Relaxed structures from a DFT study of MoO2Cl adsorbed on Si-terminated Mo5Si3(110)

They can include metastable forms and reference structures, such as a clean host or a free molecule. Learned potentials proposed many of the starting structures, and made any amorphous part.

A slab (ClMo31O2Si24), relaxed in rev-vdW-DF2 with the first 21 atoms held:
58
Lattice="10.0396 0 0 -0.743 10.012 0 0 0 22.5" pbc="T T F"
Si 9.141 0.834 6
Si 7.344 2.503 6
Si 5.547 4.172 6
Si 3.75 5.84 6
Si 1.953 7.509 6
Si 0.156 9.178 6
Mo 6.842 0.161 7.01
Mo 1.4 1.508 7.01
Mo 3.248 3.498 7.01
Mo 7.846 4.845 7.01
Mo -0.346 6.835 7.01
Mo 4.251 8.183 7.01
Si 4.121 0.834 7.129
Si 0.527 4.172 7.129
Si 6.973 7.509 7.129
Mo 8.93 2.409 8.058
Mo 5.758 2.597 8.058
Mo 5.335 5.746 8.058
Mo 2.164 5.935 8.058
Mo 1.741 9.083 8.058
Mo 8.61 9.272 8.058
Mo 5.006 0 9.411
Si 0.784 0.826 9.373
Si 7.458 0.823 9.366
Mo 3.247 1.651 9.438
Mo 1.439 3.322 9.359
Si 3.864 4.186 9.409
Si 7.221 4.187 9.409
Mo -0.345 4.997 9.442
Si 0.295 7.492 9.4
Si 3.602 7.499 9.392
Mo 6.088 8.319 9.424
Mo 7.865 6.683 9.454
Mo 8.901 2.373 10.744
Mo 5.742 2.611 10.739
Mo 1.699 9.109 10.746
Mo 8.601 9.278 10.72
Mo 5.363 5.738 10.758
Mo 2.169 5.901 10.831
Si 0.583 3.937 11.589
Mo 6.829 0.15 11.725
Mo 4.258 8.195 11.735
Si 4.181 0.77 11.789
Mo 1.422 1.45 11.805
Mo 3.274 3.395 11.833
Mo -0.406 6.906 11.817
Si 6.939 7.55 11.821
Mo 7.886 4.839 11.867
Si 9.103 0.799 12.785
Si 7.344 2.468 12.774
Si 5.583 4.138 12.799
Si 2.003 7.668 12.816
Si 0.106 9.175 12.844
Si 3.883 5.971 12.932
O 9.364 5.484 13.239
Mo 1.416 5.307 13.373
Cl 2.141 2.659 13.944
O 3.134 5.516 14.361

A slab (ClMo31O2Si24), relaxed in rev-vdW-DF2 with the first 21 atoms held:
58
Lattice="10.0396 0 0 -0.743 10.012 0 0 0 22.5" pbc="T T F"
Si 9.141 0.834 6
Si 7.344 2.503 6
Si 5.547 4.172 6
Si 3.75 5.84 6
Si 1.953 7.509 6
Si 0.156 9.178 6
Mo 6.842 0.161 7.01
Mo 1.4 1.508 7.01
Mo 3.248 3.498 7.01
Mo 7.846 4.845 7.01
Mo -0.346 6.835 7.01
Mo 4.251 8.183 7.01
Si 4.121 0.834 7.129
Si 0.527 4.172 7.129
Si 6.973 7.509 7.129
Mo 8.93 2.409 8.058
Mo 5.758 2.597 8.058
Mo 5.335 5.746 8.058
Mo 2.164 5.935 8.058
Mo 1.741 9.083 8.058
Mo 8.61 9.272 8.058
Mo 4.991 0.006 9.407
Si 0.779 0.828 9.381
Si 7.46 0.832 9.373
Mo 3.23 1.663 9.439
Si 3.864 4.192 9.376
Si 7.218 4.166 9.373
Mo -0.36 5.004 9.416
Mo 7.847 6.693 9.427
Si 0.299 7.504 9.374
Si 3.607 7.496 9.385
Mo 6.08 8.323 9.429
Mo 1.403 3.346 9.464
Mo 8.939 2.405 10.736
Mo 5.715 2.583 10.726
Mo 8.595 9.261 10.721
Mo 5.364 5.741 10.751
Mo 2.171 5.912 10.784
Mo 1.709 9.116 10.755
Mo 6.828 0.148 11.72
Mo 7.819 4.86 11.712
Mo -0.398 6.856 11.7
Mo 4.245 8.208 11.723
Si 4.162 0.774 11.799
Mo 1.41 1.482 11.821
Mo 3.264 3.4 11.764
Si 0.405 4.232 11.78
Si 6.96 7.517 11.854
Si 7.34 2.49 12.743
Si 9.101 0.82 12.767
Si 5.573 4.115 12.772
Si 3.861 5.943 12.832
Si 1.966 7.601 12.844
Si 0.086 9.154 12.806
Mo 1.333 5.36 13.831
Cl 2.172 2.712 13.931
O 3.251 5.489 14.317
O 0.116 5.578 14.981

A slab (ClMo31O2Si24), relaxed in rev-vdW-DF2 with the first 21 atoms held:
58
Lattice="10.0396 0 0 -0.743 10.012 0 0 0 22.5" pbc="T T F"
Si 9.141 0.834 6
Si 7.344 2.503 6
Si 5.547 4.172 6
Si 3.75 5.84 6
Si 1.953 7.509 6
Si 0.156 9.178 6
Mo 6.842 0.161 7.01
Mo 1.4 1.508 7.01
Mo 3.248 3.498 7.01
Mo 7.846 4.845 7.01
Mo -0.346 6.835 7.01
Mo 4.251 8.183 7.01
Si 4.121 0.834 7.129
Si 0.527 4.172 7.129
Si 6.973 7.509 7.129
Mo 8.93 2.409 8.058
Mo 5.758 2.597 8.058
Mo 5.335 5.746 8.058
Mo 2.164 5.935 8.058
Mo 1.741 9.083 8.058
Mo 8.61 9.272 8.058
Mo 5.016 0.006 9.416
Si 0.778 0.822 9.368
Si 7.457 0.858 9.381
Mo 3.236 1.671 9.422
Mo 1.405 3.349 9.439
Si 3.878 4.143 9.424
Si 7.21 4.172 9.372
Mo -0.356 4.989 9.422
Mo 7.854 6.682 9.411
Si 0.28 7.497 9.377
Si 3.617 7.51 9.381
Mo 6.081 8.336 9.445
Mo 8.956 2.407 10.75
Mo 5.313 5.797 10.717
Mo 2.183 5.884 10.739
Mo 1.745 9.055 10.741
Mo 8.55 9.259 10.72
Mo 5.804 2.633 10.781
Si 4.084 0.81 11.662
Mo 1.361 1.509 11.7
Mo 7.887 4.875 11.711
Mo -0.325 6.845 11.734
Mo 6.859 0.061 11.774
Si 0.508 4.196 11.839
Si 7.029 7.444 11.813
Mo 4.273 8.174 11.811
Mo 3.159 3.454 11.914
Si 0.152 9.168 12.748
Si 9.162 0.79 12.778
Si 5.657 4.367 12.799
Si 3.751 5.861 12.818
Si 1.933 7.472 12.775
Si 7.471 2.624 12.877
Mo 4.956 2.1 13.592
O 3.317 2.791 13.933
Cl 5.003 9.396 13.937
O 6.78 2.228 14.356

A slab (ClMo31O2Si24), relaxed in rev-vdW-DF2 with the first 21 atoms held:
58
Lattice="10.0396 0 0 -0.743 10.012 0 0 0 22.5" pbc="T T F"
Si 9.141 0.834 6
Si 7.344 2.503 6
Si 5.547 4.172 6
Si 3.75 5.84 6
Si 1.953 7.509 6
Si 0.156 9.178 6
Mo 6.842 0.161 7.01
Mo 1.4 1.508 7.01
Mo 3.248 3.498 7.01
Mo 7.846 4.845 7.01
Mo -0.346 6.835 7.01
Mo 4.251 8.183 7.01
Si 4.121 0.834 7.129
Si 0.527 4.172 7.129
Si 6.973 7.509 7.129
Mo 8.93 2.409 8.058
Mo 5.758 2.597 8.058
Mo 5.335 5.746 8.058
Mo 2.164 5.935 8.058
Mo 1.741 9.083 8.058
Mo 8.61 9.272 8.058
Mo 5.005 0.011 9.435
Si 0.788 0.829 9.413
Si 7.461 0.827 9.374
Mo 1.429 3.327 9.383
Si 3.877 4.164 9.389
Si 7.213 4.185 9.413
Mo 9.656 5.009 9.382
Si 0.271 7.512 9.389
Si 3.628 7.511 9.386
Mo 6.086 8.329 9.435
Mo 3.238 1.651 9.455
Mo 7.852 6.689 9.456
Mo 5.741 2.605 10.739
Mo 5.347 5.723 10.749
Mo 2.162 5.933 10.703
Mo 1.718 9.093 10.749
Mo 8.619 9.256 10.739
Mo 8.895 2.372 10.751
Si 0.447 4.086 11.531
Mo 6.824 0.141 11.744
Si 4.163 0.784 11.819
Mo 3.253 3.49 11.847
Mo -0.355 6.841 11.847
Si 6.919 7.547 11.82
Mo 4.232 8.162 11.763
Mo 1.411 1.513 11.881
Mo 7.85 4.857 11.883
Si 9.114 0.813 12.777
Si 7.324 2.474 12.777
Si 5.545 4.173 12.823
Si 3.726 5.87 12.847
Si 1.984 7.488 12.848
Si 0.157 9.177 12.823
O 1.984 3.014 13.312
O 9.304 5.543 13.313
Mo 1.289 4.994 13.549
Cl 0.927 4.594 15.776

A slab (ClMo31O2Si24), relaxed in rev-vdW-DF2 with the first 21 atoms held:
58
Lattice="10.0396 0 0 -0.743 10.012 0 0 0 22.5" pbc="T T F"
Si 9.141 0.834 6
Si 7.344 2.503 6
Si 5.547 4.172 6
Si 3.75 5.84 6
Si 1.953 7.509 6
Si 0.156 9.178 6
Mo 6.842 0.161 7.01
Mo 1.4 1.508 7.01
Mo 3.248 3.498 7.01
Mo 7.846 4.845 7.01
Mo -0.346 6.835 7.01
Mo 4.251 8.183 7.01
Si 4.121 0.834 7.129
Si 0.527 4.172 7.129
Si 6.973 7.509 7.129
Mo 8.93 2.409 8.058
Mo 5.758 2.597 8.058
Mo 5.335 5.746 8.058
Mo 2.164 5.935 8.058
Mo 1.741 9.083 8.058
Mo 8.61 9.272 8.058
Mo 4.999 0.013 9.414
Si 0.782 0.826 9.388
Si 7.481 0.845 9.379
Mo 3.221 1.646 9.437
Si 3.868 4.153 9.383
Si 7.204 4.19 9.361
Mo 9.665 5.009 9.399
Mo 7.851 6.717 9.419
Si 0.297 7.513 9.363
Si 3.61 7.489 9.392
Mo 6.079 8.336 9.419
Mo 1.393 3.36 9.529
Mo 5.769 2.583 10.726
Mo 5.324 5.72 10.729
Mo 8.6 9.295 10.735
Mo 8.973 2.455 10.763
Mo 2.141 5.871 10.781
Mo 1.725 9.08 10.767
Mo 6.83 0.15 11.72
Mo 7.774 4.869 11.699
Mo -0.457 6.942 11.67
Mo 4.235 8.199 11.739
Si 4.182 0.771 11.789
Mo 1.389 1.487 11.823
Mo 3.34 3.414 11.817
Si 0.278 4.414 11.839
Si 6.919 7.529 11.832
Si 9.098 0.846 12.778
Si 7.357 2.5 12.766
Si 5.579 4.132 12.818
Si 3.868 5.885 12.804
Si 1.983 7.469 12.835
Si 0.099 9.203 12.816
O 1.992 2.876 13.189
Mo 1.933 4.843 13.778
O 1.329 6.654 14.175
Cl 2.476 4.169 15.893
